Relaxed point defects in NaLi2Ge3SeS5 (P-1)

Each is one defect in a periodic cell, named by the atoms that it adds and removes. Nearby atoms may have rearranged, and its site needn't be the most stable one. Unless it was free, the lattice is the bulk crystal's, which may come from another functional.

Li in place of one Se atom (Ge18Li13Na6S30Se5, charge -1), loosely relaxed in r2SCAN:
72
Lattice="-0.5751 -5.5707 -10.0083 -9.9842 -8.0156 0.0146 -10.2679 8.2792 0.0029" pbc="T T T"
Na -11.028 2.412 -9.959
Na -13.939 -5.357 -9.933
Na -7.224 -5.276 -9.889
S -10.191 -9.015 -9.291
Ge -3.39 -3.346 -9.294
S -16.438 -7.24 -9.008
Se -15.208 -2.741 -9.035
Se -8.245 -2.677 -9.027
S -13.275 0.8 -9.016
Ge -17.386 -3.45 -8.931
Ge -10.337 -3.742 -8.827
Ge -4.019 -5.534 -8.163
Li -15.618 -0.249 -8.068
Ge -10.142 -6.077 -7.96
Ge -17.658 -5.654 -7.965
Li -12.164 -8.74 -7.811
S -12.384 -6.362 -7.812
Li -9.434 -0.754 -7.748
S -6.041 -6.143 -7.595
S -4.591 -2.22 -7.601
S -11.67 -2.324 -7.53
S -9.747 1.865 -7.519
S -18.632 -2.366 -7.369
Li -14.235 -3.214 -6.681
Li -7.587 -3.533 -6.515
Li -10.772 4.265 -6.305
S -2.873 -5.159 -6.153
S -16.498 -5.182 -6.051
S -9.662 -4.985 -5.852
Ge -4.233 -3.392 -5.696
Ge -11.234 -3.412 -5.605
S -14.782 -1.005 -5.588
S -11.066 -9.42 -5.501
Ge -17.818 -3.408 -5.498
S -8.212 -1.226 -5.547
Na -11.872 -6.67 -5.112
Na -5.245 -6.624 -5.023
Na -8.852 1.355 -4.836
S -13.1 -4.106 -4.696
S -5.982 -3.934 -4.518
Ge -9.928 -1.855 -4.353
Ge -2.874 -1.906 -4.392
Ge -16.485 -1.683 -4.418
S -9.479 3.978 -4.236
S -4.202 -0.09 -3.991
S -17.89 0.055 -3.919
S -11.182 -0.099 -3.648
Li -19.975 -1.717 -3.389
Li -13.436 -1.619 -3.425
Li -6.871 -1.619 -3.29
S -9.173 -3.042 -2.592
S -2.337 -2.997 -2.452
S -15.798 -2.712 -2.503
Li -12.801 -4.666 -2.403
S -14.762 1.222 -2.376
S -7.949 0.676 -2.264
S -11.228 -6.843 -2.245
Li -5.013 -4.594 -2.181
Ge -3.302 0.424 -1.972
Ge -16.785 0.591 -1.97
Ge -9.993 0.157 -1.691
Li -8.638 3.096 -1.542
Se -12.711 -2.544 -1.085
Li -10.099 -5.086 -0.981
Ge -3.558 -1.777 -0.975
S -4.518 2.024 -1.016
Se -9.216 5.683 -0.959
S -7.705 -6.047 -0.907
Se -5.754 -2.432 -0.901
Ge -17.029 -1.592 -0.949
Ge -10.43 -2.164 -0.847
S -10.971 1.988 -0.835

Li in place of one Se atom (Ge18Li13Na6S30Se5, charge +2, atomic moments summing to 0.6 μB), loosely relaxed in r2SCAN:
72
Lattice="-0.5751 -5.5707 -10.0083 -9.9842 -8.0156 0.0146 -10.2679 8.2792 0.0029" pbc="T T T"
Se -12.119 -9.927 -9.646
Ge -3.915 -3.399 -9.23
S -16.389 -7.356 -9.125
Ge -17.327 -3.543 -9.115
Se -8.378 -2.866 -9.075
Se -15.174 -2.777 -9.125
S -13.183 0.885 -9.13
S -9.555 -7.321 -8.963
Ge -10.56 -3.559 -9
Ge -3.969 -5.65 -8.165
Li -15.709 -0.331 -8.215
Ge -17.564 -5.725 -8.085
Ge -10.835 -5.73 -7.975
Li -10.38 -9.437 -7.823
Li -9.199 -0.766 -7.782
S -12.943 -6.215 -7.713
S -6.024 -6.133 -7.704
Li -13.156 -8.616 -7.592
S -9.648 1.727 -7.65
S -18.653 -2.516 -7.546
S -5.04 -2.366 -7.522
S -11.761 -2.331 -7.501
Li -14.235 -3.52 -6.706
Li -7.445 -3.689 -6.622
Li -10.664 3.689 -6.513
S -2.877 -5.184 -6.226
S -16.481 -5.19 -6.135
S -9.824 -5.208 -6
S -14.843 -1.141 -5.794
S -11.255 -9.17 -5.594
Ge -4.305 -3.483 -5.642
Ge -17.86 -3.444 -5.589
Ge -11.164 -3.403 -5.572
S -8.045 -1.323 -5.505
Na -5.253 -6.768 -5.122
Na -12.17 -6.572 -4.976
Na -8.734 1.323 -4.974
S -5.989 -4.133 -4.454
Ge -16.493 -1.748 -4.518
Ge -2.971 -1.866 -4.445
S -9.575 3.973 -4.391
S -12.881 -3.906 -4.333
Ge -9.79 -1.872 -4.337
S -4.405 -0.139 -4.001
S -17.854 0.014 -4.021
S -11.195 -0.131 -3.855
Li -13.589 -1.364 -3.685
Li -6.603 -1.774 -3.402
Li -20.077 -1.648 -3.43
S -15.713 -2.76 -2.613
S -2.31 -2.925 -2.55
S -14.651 1.005 -2.525
S -9.292 -3.014 -2.415
S -8.049 0.824 -2.359
S -11.283 -7.026 -2.326
Li -11.437 -4.612 -2.34
Li -5.029 -4.819 -2.062
Ge -16.724 0.501 -2.083
Ge -3.367 0.445 -2.03
Ge -10.115 0.367 -1.907
Li -8.635 3.241 -1.859
S -7.605 -6.086 -1.079
Ge -3.574 -1.754 -1.059
Ge -16.997 -1.675 -1.073
S -4.665 2.03 -1.053
Se -9.194 5.653 -1.045
Se -5.733 -2.521 -0.944
S -11.164 2.137 -0.95
Ge -10.452 -1.886 -0.766
Na -13.519 0.312 -0.063
Na -10.244 8.165 -0.135
Na -6.766 0.105 -0.025

Li in place of one S atom (Ge18Li13Na6S29Se6, charge +1), relaxed in r2SCAN:
72
Lattice="-0.5751 -5.5707 -10.0083 -9.9842 -8.0156 0.0146 -10.2679 8.2792 0.0029" pbc="T T T"
Na -14.079 -5.426 -9.98
Ge -17.247 -3.4 -9.06
Se -15.028 -2.862 -9.055
S -9.652 -7.415 -9.003
Se -8.383 -3.006 -8.959
S -13.226 0.731 -8.964
S -16.463 -7.243 -8.943
Ge -10.603 -3.653 -8.936
Ge -3.752 -3.722 -8.949
Se -11.51 -11.014 -8.78
Li -13.094 -8.712 -8.485
Ge -4.137 -5.897 -7.962
Ge -17.642 -5.55 -7.977
Li -15.934 -0.526 -7.994
Ge -10.898 -5.844 -7.944
Li -8.957 -0.674 -7.884
S -7.988 -10.235 -7.605
S -6.221 -6.32 -7.582
S -9.688 1.757 -7.623
S -12.931 -6.477 -7.536
S -11.78 -2.402 -7.462
S -4.951 -2.442 -7.53
Li -11.114 3.519 -6.815
Li -10.439 -10.054 -6.578
Li -7.291 -3.727 -6.566
Li -14.265 -3.384 -6.548
S -3.053 -5.427 -6.02
S -9.834 -5.304 -5.988
S -16.663 -4.992 -5.986
Ge -17.943 -3.131 -5.66
S -7.988 -1.248 -5.569
S -14.838 -1.099 -5.576
Ge -11.125 -3.458 -5.545
Ge -4.173 -3.415 -5.517
Na -5.388 -6.72 -4.981
Na -8.833 1.429 -4.981
Na -12.282 -6.584 -4.923
S -9.979 4.594 -4.897
Ge -2.6 -1.771 -4.48
S -12.901 -3.96 -4.392
S -5.956 -4.032 -4.405
Ge -9.7 -1.858 -4.394
Ge -16.523 -1.68 -4.342
S -4.32 -0.241 -3.897
S -11.082 -0.084 -3.9
S -17.908 0.069 -3.846
Li -6.517 -1.783 -3.376
Li -13.452 -1.501 -3.381
Li -20.211 -1.396 -3.042
S -11.116 -7.239 -2.467
S -2.334 -3.074 -2.481
S -9.021 -2.914 -2.481
S -15.787 -2.741 -2.46
S -14.674 1.087 -2.417
S -7.931 1.053 -2.424
Li -4.772 -4.657 -2.215
Li -11.98 -4.736 -2.131
Ge -3.208 0.276 -1.981
Ge -9.961 0.445 -1.967
Ge -16.728 0.604 -1.951
Li -8.472 3.21 -1.393
S -7.62 -6.008 -0.965
Se -12.434 -2.43 -0.962
Ge -10.226 -1.746 -0.959
S -4.168 2.092 -0.989
Se -5.694 -2.565 -0.872
Ge -3.502 -1.89 -0.95
Ge -17.015 -1.58 -0.932
S -11.105 2.112 -0.927
Se -9.19 5.642 -0.913
Na -9.908 -7.971 -0.046
Na -6.795 0.017 -0.02

Li in place of one S atom (Ge18Li13Na6S29Se6, charge +3), loosely relaxed in r2SCAN:
72
Lattice="-0.5751 -5.5707 -10.0083 -9.9842 -8.0156 0.0146 -10.2679 8.2792 0.0029" pbc="T T T"
Na -7.445 -5.625 -9.902
Na -14.075 -5.523 -9.933
Ge -3.71 -3.745 -9.093
Ge -17.158 -3.387 -9.08
Se -11.497 -11.02 -9.043
S -9.707 -7.486 -8.979
Ge -10.629 -3.669 -8.978
Se -8.408 -3.005 -9.028
Se -14.908 -2.931 -9.042
S -16.526 -7.23 -8.897
S -13.309 0.619 -8.808
Li -13.086 -8.69 -8.56
Ge -10.915 -5.854 -7.953
Ge -4.137 -5.887 -7.987
Ge -17.691 -5.496 -7.962
Li -9.003 -0.643 -7.96
Li -15.744 -0.584 -7.852
S -7.75 -10.084 -7.715
S -4.907 -2.45 -7.636
S -9.747 1.831 -7.641
S -12.929 -6.527 -7.514
S -11.781 -2.438 -7.469
S -6.193 -6.204 -7.425
Li -10.124 -9.653 -7.297
Li -11.031 3.758 -6.966
Li -7.669 -3.748 -6.693
Li -14.289 -3.45 -6.48
S -2.913 -5.397 -6.119
S -9.819 -5.31 -6.012
S -16.842 -4.879 -5.929
Ge -4.029 -3.485 -5.861
Ge -18.032 -2.93 -5.72
S -8.019 -1.406 -5.575
Ge -11.185 -3.517 -5.546
S -14.791 -1.132 -5.537
S -20.16 -2.835 -5.199
Na -8.813 1.278 -5.026
Na -12.283 -6.68 -4.928
Na -15.465 1.543 -4.891
S -12.934 -4.067 -4.391
Ge -9.767 -1.933 -4.388
Ge -16.526 -1.643 -4.331
S -5.528 -3.738 -4.156
Ge -3.69 -2.352 -3.873
S -11.088 -0.118 -3.905
S -4.429 -0.25 -3.756
S -17.823 0.173 -3.845
Li -13.482 -1.459 -3.323
Li -6.905 -1.383 -3.191
Li -20.115 -1.308 -3.133
S -11.114 -7.33 -2.528
S -9.049 -2.965 -2.471
S -15.826 -2.756 -2.46
S -7.917 0.913 -2.417
S -14.569 0.987 -2.372
S -12.613 5.177 -2.276
Li -11.896 -4.755 -2.156
Ge -9.987 0.391 -1.964
Ge -3.161 0.233 -1.902
Ge -16.661 0.602 -1.939
Li -14.739 3.348 -1.593
Li -8.198 3.229 -1.49
S -4.186 2.064 -1.057
S -7.472 -5.935 -1.008
Se -12.481 -2.473 -1.001
Ge -10.275 -1.8 -0.961
S -11.125 2.067 -0.964
Se -9.199 5.617 -0.97
Ge -17.031 -1.574 -0.922
Se -5.731 -2.588 -0.819
Ge -3.559 -1.892 -0.752
Na -20.017 0.34 -0.152

Li in place of one S atom (Ge18Li13Na6S29Se6, charge -1), loosely relaxed in r2SCAN:
72
Lattice="-0.5751 -5.5707 -10.0083 -9.9842 -8.0156 0.0146 -10.2679 8.2792 0.0029" pbc="T T T"
Na -10.563 -13.483 -9.905
Na -14.312 -5.571 -9.914
Na -7.63 -5.707 -9.836
Ge -10.915 -3.15 -9.36
Se -8.483 -2.931 -9.135
Se -11.681 -10.918 -9.01
S -16.503 -7.409 -9.01
S -9.911 -7.25 -9.012
Ge -3.856 -3.668 -8.977
Ge -17.303 -3.558 -8.983
Se -15.114 -2.864 -9.046
S -13.237 0.725 -8.977
Li -12.222 -8.302 -8.47
Ge -10.997 -5.381 -8.173
Ge -4.135 -5.877 -7.993
Ge -17.655 -5.749 -7.98
Li -15.734 -0.606 -7.878
Li -9.313 -0.882 -7.697
S -9.704 1.696 -7.589
S -6.16 -6.467 -7.529
S -13.01 -6.081 -7.537
S -5.139 -2.563 -7.472
S -18.519 -2.35 -7.481
S -11.707 -2.228 -7.274
Li -7.568 -3.685 -6.698
Li -13.985 -3.727 -6.645
Li -0.783 -3.636 -6.613
S -9.764 -5.182 -6.209
S -3.002 -5.33 -6.075
S -16.542 -5.2 -6.046
Ge -4.411 -3.59 -5.56
Ge -17.957 -3.47 -5.557
S -7.926 -1.382 -5.624
S -11.213 -9.369 -5.499
Ge -11.033 -3.453 -5.508
S -14.822 -1.324 -5.492
Na -11.993 -6.694 -5.055
Na -8.711 1.262 -5.013
Na -15.538 1.402 -4.957
S -9.771 3.887 -4.557
Ge -2.976 -1.985 -4.419
Ge -9.624 -1.91 -4.355
S -6.086 -4.207 -4.348
S -12.748 -4.081 -4.302
Ge -16.567 -1.892 -4.349
S -10.963 -0.137 -4.021
S -4.33 -0.214 -3.908
S -17.873 -0.056 -3.897
Li -13.194 -1.668 -3.469
Li -9.985 -9.4 -3.266
Li -6.747 -1.623 -3.238
S -2.375 -3.078 -2.458
S -7.68 0.667 -2.505
S -11.156 -7.156 -2.368
S -15.948 -2.953 -2.397
S -9.044 -2.856 -2.381
S -14.716 1.008 -2.365
Ge -9.916 0.873 -2.105
Li -10.233 3.686 -2.148
Li -5.112 -4.834 -2.036
Li -11.66 -4.576 -2.02
Ge -3.232 0.309 -1.98
Ge -16.764 0.457 -1.948
Li -6.869 2.649 -1.459
Ge -10.27 -1.389 -1.092
Se -12.441 -2.281 -1.003
S -4.337 2.051 -1.001
Se -9.401 5.797 -0.963
S -7.635 -6.13 -0.946
Se -5.735 -2.559 -0.877
Ge -3.563 -1.863 -0.924
Ge -17.144 -1.715 -0.924

Li in place of one S atom (Ge18Li13Na6S29Se6, charge +2, atomic moments summing to 0.7 μB), relaxed in r2SCAN:
72
Lattice="-0.5751 -5.5707 -10.0083 -9.9842 -8.0156 0.0146 -10.2679 8.2792 0.0029" pbc="T T T"
Na -7.465 -5.634 -9.913
Na -14.051 -5.479 -9.941
Ge -3.842 -3.738 -9.135
Ge -17.176 -3.362 -9.065
Se -11.601 -11.042 -9.027
S -9.732 -7.521 -8.981
Ge -10.644 -3.717 -8.966
Se -8.433 -3.031 -9.014
Se -14.934 -2.901 -9.032
S -16.513 -7.193 -8.895
S -13.431 0.604 -8.713
Li -13.3 -8.703 -8.601
Li -8.941 -0.659 -7.952
Ge -10.949 -5.902 -7.941
Ge -4.196 -5.852 -7.937
Ge -17.685 -5.47 -7.946
Li -15.808 -0.501 -7.865
S -5.113 -2.403 -7.843
S -7.793 -10.074 -7.698
S -9.725 1.82 -7.62
S -12.97 -6.565 -7.525
S -11.788 -2.47 -7.466
S -6.275 -6.147 -7.39
Li -10.208 -9.673 -7.31
Li -11.072 3.709 -6.944
Li -7.271 -3.715 -6.773
Li -14.282 -3.358 -6.471
S -2.922 -5.429 -6.136
Ge -3.752 -3.248 -6.064
S -9.865 -5.393 -5.999
S -16.833 -4.851 -5.911
Ge -18.045 -2.915 -5.7
Ge -11.159 -3.555 -5.556
S -7.973 -1.421 -5.57
S -14.821 -1.06 -5.529
S -20.174 -2.845 -5.181
Na -8.752 1.244 -5.024
Na -12.346 -6.701 -4.912
Na -5.211 -6.569 -4.862
S -12.929 -4.047 -4.4
Ge -9.723 -1.975 -4.405
S -5.28 -3.619 -4.302
Ge -16.54 -1.602 -4.322
Ge -3.36 -2.372 -3.864
S -11.047 -0.154 -3.927
S -17.849 0.197 -3.822
S -4.389 -0.314 -3.723
Li -13.46 -1.452 -3.365
Li -6.701 -1.555 -3.245
Li -20.104 -1.316 -3.12
S -11.11 -7.386 -2.516
S -9.049 -3.016 -2.479
S -15.813 -2.718 -2.461
S -7.908 0.915 -2.416
S -14.606 1.043 -2.354
Li -11.949 -4.78 -2.143
Ge -9.964 0.357 -1.974
S -12.61 5.035 -2.004
Ge -3.169 0.183 -1.895
Ge -16.688 0.631 -1.918
Li -14.712 3.449 -1.644
Li -8.2 3.204 -1.465
S -4.202 2.043 -1.149
S -7.537 -5.943 -0.965
Se -12.488 -2.454 -1.031
Ge -10.266 -1.832 -0.977
S -11.141 2.001 -0.956
Se -9.186 5.613 -0.954
Ge -17.028 -1.555 -0.916
Se -5.788 -2.581 -0.79
Ge -3.599 -1.919 -0.693
Na -20.097 0.305 -0.106

Ge in place of one Na atom (Ge19Li12Na5S30Se6, charge +1), relaxed in r2SCAN:
72
Lattice="-0.5751 -5.5707 -10.0083 -9.9842 -8.0156 0.0146 -10.2679 8.2792 0.0029" pbc="T T T"
Na -0.593 -5.53 -9.952
Na -14.086 -5.401 -9.991
Se -11.597 -10.96 -9.073
S -9.672 -7.39 -9.082
Ge -10.538 -3.56 -9.062
Se -8.334 -2.927 -9.128
S -16.497 -7.409 -8.972
Ge -3.795 -3.642 -9.048
Ge -17.342 -3.526 -8.961
Se -15.151 -2.869 -8.986
S -13.275 0.726 -8.981
Li -8.996 -0.64 -8.054
Ge -4.113 -5.818 -8.026
Ge -17.632 -5.724 -7.976
Ge -10.848 -5.737 -8.05
Li -15.751 -0.493 -8.011
Li -12.19 -8.702 -7.892
S -12.88 -6.302 -7.582
S -6.183 -6.324 -7.601
S -5.026 -2.484 -7.525
S -11.711 -2.345 -7.537
S -9.706 1.73 -7.513
S -18.589 -2.378 -7.445
Li -7.293 -3.982 -6.822
Li -0.757 -3.719 -6.636
Li -14.109 -3.498 -6.587
S -3.008 -5.313 -6.083
S -9.697 -5.209 -6.13
S -16.584 -5.23 -5.983
Ge -4.361 -3.533 -5.6
Ge -11.034 -3.421 -5.634
S -14.849 -1.209 -5.557
S -7.932 -1.108 -5.621
S -11.19 -9.396 -5.541
Ge -17.944 -3.415 -5.517
Na -5.337 -6.804 -5.001
Na -11.977 -6.691 -4.998
Ge -8.802 1.4 -5.005
S -6.115 -4.103 -4.451
Ge -9.652 -1.8 -4.474
S -12.747 -4.009 -4.438
Ge -2.961 -1.952 -4.41
Ge -16.562 -1.792 -4.359
S -9.681 3.89 -4.397
S -11.002 0.025 -4.019
S -4.321 -0.172 -3.933
S -17.895 0.001 -3.868
Li -6.573 -1.775 -3.387
Li -13.485 -1.721 -3.406
Li -10.024 -9.466 -3.169
S -2.304 -2.999 -2.483
S -15.887 -2.871 -2.458
S -8.998 -2.836 -2.548
S -7.899 1.08 -2.498
S -11.135 -7.164 -2.394
S -14.706 1.082 -2.408
Li -5.123 -4.791 -2.108
Li -11.842 -4.719 -1.984
Ge -3.22 0.334 -1.989
Ge -9.955 0.512 -2.022
Li -8.618 3.448 -1.963
Ge -16.741 0.526 -1.948
Se -12.438 -2.344 -1.01
Ge -3.543 -1.841 -0.967
Ge -10.247 -1.684 -1.037
S -4.331 2.068 -1.032
S -11.101 2.189 -1.026
S -7.645 -6.098 -0.921
Se -5.727 -2.533 -0.924
Ge -17.059 -1.651 -0.935
Se -9.282 5.738 -0.891
Na -6.742 0.063 -0.059

Ge in place of one Na atom (Ge19Li12Na5S30Se6, charge +3), relaxed in r2SCAN:
72
Lattice="-0.5751 -5.5707 -10.0083 -9.9842 -8.0156 0.0146 -10.2679 8.2792 0.0029" pbc="T T T"
Na -10.623 -13.44 -9.9
Se -8.318 -3.033 -9.31
Se -11.658 -10.882 -9.085
S -9.63 -7.343 -9.126
Ge -10.55 -3.57 -9.106
Ge -3.842 -3.625 -9.057
S -13.227 0.749 -8.969
S -16.472 -7.483 -8.941
Ge -17.406 -3.596 -8.927
Se -15.214 -2.98 -8.885
Li -8.961 -0.751 -8.174
Ge -10.843 -5.736 -8.066
Ge -17.631 -5.828 -7.955
Ge -4.105 -5.813 -8.035
Li -15.769 -0.519 -8.044
Li -12.222 -8.713 -7.797
S -6.17 -6.372 -7.633
S -12.857 -6.312 -7.565
S -11.596 -2.263 -7.566
S -5.078 -2.481 -7.534
S -18.708 -2.492 -7.434
S -9.661 1.516 -7.252
Li -7.205 -4.173 -6.962
Li -0.934 -3.669 -6.672
Li -14.009 -3.46 -6.544
S -9.631 -5.177 -6.189
S -3.035 -5.294 -6.079
S -16.729 -5.392 -5.874
Ge -10.936 -3.383 -5.691
Ge -4.387 -3.506 -5.615
S -11.129 -9.445 -5.474
Ge -18.018 -3.465 -5.52
S -14.968 -1.27 -5.533
S -7.864 -0.777 -5.519
Na -5.41 -6.814 -5.014
Na -11.921 -6.674 -4.98
Ge -8.801 1.399 -5.006
S -6.191 -4.046 -4.521
S -12.629 -3.939 -4.465
Ge -9.571 -1.757 -4.474
S -9.74 3.573 -4.491
Ge -2.949 -1.968 -4.392
Ge -16.657 -1.832 -4.304
S -10.86 0.169 -4.126
S -4.302 -0.181 -3.928
S -17.964 -0.038 -3.809
Li -13.573 -1.733 -3.456
Li -6.406 -1.805 -3.339
Li -10.111 -9.308 -3.038
S -7.937 1.276 -2.764
S -8.879 -2.731 -2.56
S -2.258 -2.988 -2.473
S -11.153 -7.113 -2.363
S -15.995 -2.957 -2.432
S -14.732 1.094 -2.433
Li -5.101 -4.785 -2.186
Li -11.827 -4.688 -1.953
Ge -3.233 0.343 -1.973
Ge -9.955 0.606 -2.048
Ge -16.746 0.516 -1.932
Li -8.637 3.549 -1.845
Se -12.377 -2.232 -1.115
Ge -10.182 -1.623 -1.071
S -11.113 2.261 -1.062
Ge -3.496 -1.846 -0.951
S -4.378 2.062 -1.038
S -7.69 -6.155 -0.875
Se -5.664 -2.608 -0.911
Ge -17.041 -1.649 -0.894
Se -9.289 5.832 -0.705
Na -6.7 -0.054 -0.098
Na -13.499 0.182 0.003

Ge in place of one Na atom (Ge19Li12Na5S30Se6, charge -1), loosely relaxed in r2SCAN:
72
Lattice="-0.5751 -5.5707 -10.0083 -9.9842 -8.0156 0.0146 -10.2679 8.2792 0.0029" pbc="T T T"
Na -20.745 -5.246 -9.982
S -9.848 -7.291 -9.168
Se -11.603 -10.996 -9.082
Ge -3.796 -3.703 -9.08
Se -15.103 -2.878 -9.033
S -13.234 0.659 -9.015
S -16.45 -7.344 -8.927
Ge -17.291 -3.523 -8.919
Ge -10.543 -3.326 -8.921
Se -8.261 -2.935 -8.85
Li -12.197 -8.441 -8.493
Ge -4.084 -5.889 -8.068
Ge -10.895 -5.61 -8.117
Ge -17.657 -5.696 -7.91
Li -15.624 -0.618 -7.872
Li -8.734 -0.599 -7.868
S -6.139 -6.461 -7.637
S -12.954 -6.142 -7.603
S -5.072 -2.584 -7.578
S -9.722 1.744 -7.589
S -18.517 -2.324 -7.422
S -11.643 -2.386 -7.174
Li -7.326 -4.325 -6.817
Li -13.846 -3.697 -6.655
Li -0.717 -3.689 -6.634
S -9.664 -5.462 -6.183
S -3.001 -5.343 -6.117
S -16.626 -5.237 -5.909
S -11.246 -9.385 -5.618
Ge -4.378 -3.57 -5.649
Ge -10.803 -3.625 -5.49
Ge -17.942 -3.406 -5.476
S -14.762 -1.326 -5.534
S -7.754 -0.969 -5.408
Na -11.996 -6.775 -5.067
Na -15.49 1.404 -5.02
Ge -8.943 1.231 -4.749
S -6.126 -4.173 -4.491
Ge -2.976 -1.97 -4.471
Ge -9.478 -1.95 -4.42
S -9.762 4.105 -4.401
S -12.541 -4.16 -4.282
Ge -16.494 -1.833 -4.325
S -11.048 -0.385 -4.338
S -4.316 -0.194 -3.934
S -17.788 0.009 -3.876
Li -13.251 -1.867 -3.486
Li -6.504 -1.886 -3.387
Li -9.969 -9.647 -3.283
S -2.341 -3.063 -2.552
S -11.079 -7.246 -2.433
S -15.789 -2.857 -2.426
S -8.984 -2.723 -2.386
S -14.625 1.152 -2.437
S -8.462 1.212 -2.365
Ge -10.82 0.965 -2.173
Li -5.093 -4.787 -2.046
Ge -3.164 0.294 -2.012
Ge -16.645 0.553 -1.951
Li -9.084 3.522 -1.983
Li -11.644 -4.722 -1.94
Ge -10.435 -1.359 -1.173
S -4.318 1.997 -1.062
Se -5.718 -2.498 -0.965
Se -12.513 -2.445 -0.992
Ge -3.508 -1.88 -0.998
S -7.575 -6.087 -0.908
Ge -16.959 -1.618 -0.93
Se -9.17 5.797 -0.891
S -11.154 3.003 -0.54
Na -6.992 0.054 -0.136
Na -13.569 0.101 -0.034

Ge in place of one Na atom (Ge19Li12Na5S30Se6, charge -3), loosely relaxed in r2SCAN:
72
Lattice="-0.5751 -5.5707 -10.0083 -9.9842 -8.0156 0.0146 -10.2679 8.2792 0.0029" pbc="T T T"
Na -14.183 -5.459 -9.971
S -13.105 -0.319 -9.453
Ge -11.704 1.779 -9.359
S -16.309 -7.517 -9.307
Se -11.504 -10.826 -9.175
Se -8.346 -2.926 -9.078
S -9.639 -7.363 -9.005
Ge -10.544 -3.602 -9.015
Ge -3.681 -3.606 -8.965
Se -15.264 -3.05 -8.861
Ge -17.452 -3.952 -8.801
Li -9.569 -0.726 -8.288
Li -12.502 -8.742 -7.975
Ge -10.859 -5.755 -7.968
Ge -3.537 -5.815 -7.965
Li -15.244 -0.551 -8.018
S -5.648 -6.489 -7.796
Ge -17.662 -6.255 -7.666
S -12.919 -6.255 -7.571
S -4.936 -2.212 -7.608
S -10.205 1.507 -7.607
S -18.637 -2.454 -7.546
S -11.662 -2.34 -7.483
Li -0.744 -3.494 -6.692
Li -7.442 -3.223 -6.672
Li -14.371 -3.53 -6.393
S -9.732 -5.214 -6.047
S -2.901 -4.918 -5.921
S -11.323 -9.191 -5.739
S -16.369 -4.853 -5.668
Ge -4.461 -3.314 -5.68
Ge -11.049 -3.412 -5.552
Ge -17.871 -3.254 -5.59
S -14.677 -1.058 -5.555
S -8.017 -1.06 -5.559
Na -5.177 -6.615 -5.065
Na -12.116 -6.602 -4.954
Na -8.938 1.558 -4.989
S -6.246 -4.042 -4.695
Ge -3.046 -1.767 -4.538
Ge -16.533 -1.582 -4.535
S -12.782 -3.952 -4.382
Ge -9.684 -1.777 -4.386
S -9.626 4.219 -4.41
S -7.566 -8.066 -3.97
S -11.103 -0.049 -3.878
S -4.32 -0.047 -3.791
Li -6.565 -1.814 -3.487
Li -10.009 -9.572 -3.302
Li -13.458 -1.611 -3.348
S -2.211 -2.97 -2.832
S -15.907 -2.794 -2.689
S -11.046 -7.167 -2.5
S -8.998 -2.842 -2.475
S -14.669 1.093 -2.418
S -7.952 1.098 -2.412
Li -8.288 3.602 -2.371
Ge -9.979 0.512 -1.953
Ge -16.747 0.572 -1.997
Ge -3.043 0.245 -1.879
Li -11.792 -4.855 -1.726
Se -5.643 -2.589 -1.159
Li -15.431 3.17 -1.23
Ge -3.391 -2.102 -1.104
Ge -16.998 -1.636 -1.054
Ge -10.231 -1.678 -0.956
S -4.213 1.98 -0.993
Se -9.2 5.632 -0.989
S -7.53 -6.089 -0.876
Se -12.422 -2.357 -0.938
S -11.197 2.108 -0.917
Na -6.509 0.071 -0.021

Ge in place of one Na atom (Ge19Li12Na5S30Se6, charge +2, atomic moments summing to 0.7 μB), relaxed in r2SCAN:
72
Lattice="-0.5751 -5.5707 -10.0083 -9.9842 -8.0156 0.0146 -10.2679 8.2792 0.0029" pbc="T T T"
Na -0.619 -5.498 -9.905
Se -8.324 -2.983 -9.183
Se -11.619 -10.929 -9.068
S -9.651 -7.359 -9.11
Ge -10.549 -3.562 -9.076
Ge -3.814 -3.631 -9.052
S -16.49 -7.457 -8.959
S -13.254 0.732 -8.975
Ge -17.375 -3.574 -8.935
Se -15.184 -2.932 -8.924
Ge -10.853 -5.736 -8.057
Li -8.949 -0.704 -8.098
Ge -17.633 -5.789 -7.959
Ge -4.107 -5.815 -8.035
Li -15.745 -0.506 -8.026
Li -12.167 -8.715 -7.836
S -6.177 -6.353 -7.634
S -12.87 -6.323 -7.571
S -5.051 -2.479 -7.537
S -11.669 -2.305 -7.547
S -18.658 -2.455 -7.431
S -9.689 1.61 -7.381
Li -7.249 -4.137 -6.904
Li -0.844 -3.71 -6.633
Li -14.063 -3.489 -6.557
S -9.67 -5.2 -6.155
S -3.03 -5.306 -6.079
S -16.657 -5.328 -5.92
Ge -10.985 -3.401 -5.663
Ge -4.378 -3.515 -5.617
S -7.897 -0.914 -5.58
S -11.151 -9.43 -5.488
Ge -17.978 -3.452 -5.51
S -14.908 -1.241 -5.548
Na -5.37 -6.806 -5.016
Na -11.956 -6.687 -4.982
Ge -8.803 1.4 -5.005
S -6.168 -4.064 -4.507
Ge -9.613 -1.763 -4.486
S -12.685 -3.974 -4.447
Ge -2.957 -1.965 -4.395
S -9.709 3.712 -4.432
Ge -16.607 -1.814 -4.332
S -10.931 0.115 -4.081
S -4.306 -0.173 -3.932
S -17.919 -0.013 -3.84
Li -6.491 -1.771 -3.381
Li -13.532 -1.727 -3.437
Li -10.067 -9.345 -3.097
S -8.93 -2.759 -2.565
S -7.917 1.191 -2.63
S -2.286 -3.001 -2.474
S -11.143 -7.136 -2.364
S -15.921 -2.91 -2.448
S -14.716 1.107 -2.425
Li -5.147 -4.779 -2.16
Li -11.846 -4.707 -1.972
Ge -3.227 0.337 -1.977
Ge -9.959 0.575 -2.041
Ge -16.734 0.524 -1.939
Li -8.657 3.506 -1.913
Se -12.403 -2.281 -1.074
Ge -10.212 -1.639 -1.062
Ge -3.523 -1.848 -0.961
S -4.35 2.068 -1.035
S -11.101 2.244 -1.04
S -7.668 -6.133 -0.889
Se -5.703 -2.563 -0.928
Ge -17.044 -1.651 -0.922
Se -9.284 5.787 -0.831
Na -6.718 0.023 -0.107
Na -13.504 0.178 0.006
